Relaxed crystal structures

BaBiO3 (Fm-3m), relaxed in r2SCAN+rVV10:
{"group": "Fm-3m", "cell": {"a": 8.711}, "sites": [["Ba", "8c", 0.25, 0.25, 0.25], ["Bi", "4a", 0, 0, 0], ["Bi", "4b", 0.5, 0.5, 0.5], ["O", "24e", 0.258, 0, 0]]}

BaBiO3 (I4/m), relaxed in r2SCAN+rVV10:
{"group": "I4/m", "cell": {"a": 6.1, "c": 8.794}, "sites": [["Ba", "4d", 0, 0.5, 0.25], ["Bi", "2a", 0, 0, 0], ["Bi", "2b", 0, 0, 0.5], ["O", "4e", 0, 0, 0.2589], ["O", "8h", 0.3129, 0.2071, 0]]}

SrBiO3 (I4/m), relaxed in r2SCAN+rVV10:
{"group": "I4/m", "cell": {"a": 5.955, "c": 8.699}, "sites": [["Sr", "4d", 0, 0.5, 0.25], ["Bi", "2a", 0, 0, 0], ["Bi", "2b", 0, 0, 0.5], ["O", "4e", 0, 0, 0.2584], ["O", "8h", 0.3387, 0.1844, 0]]}
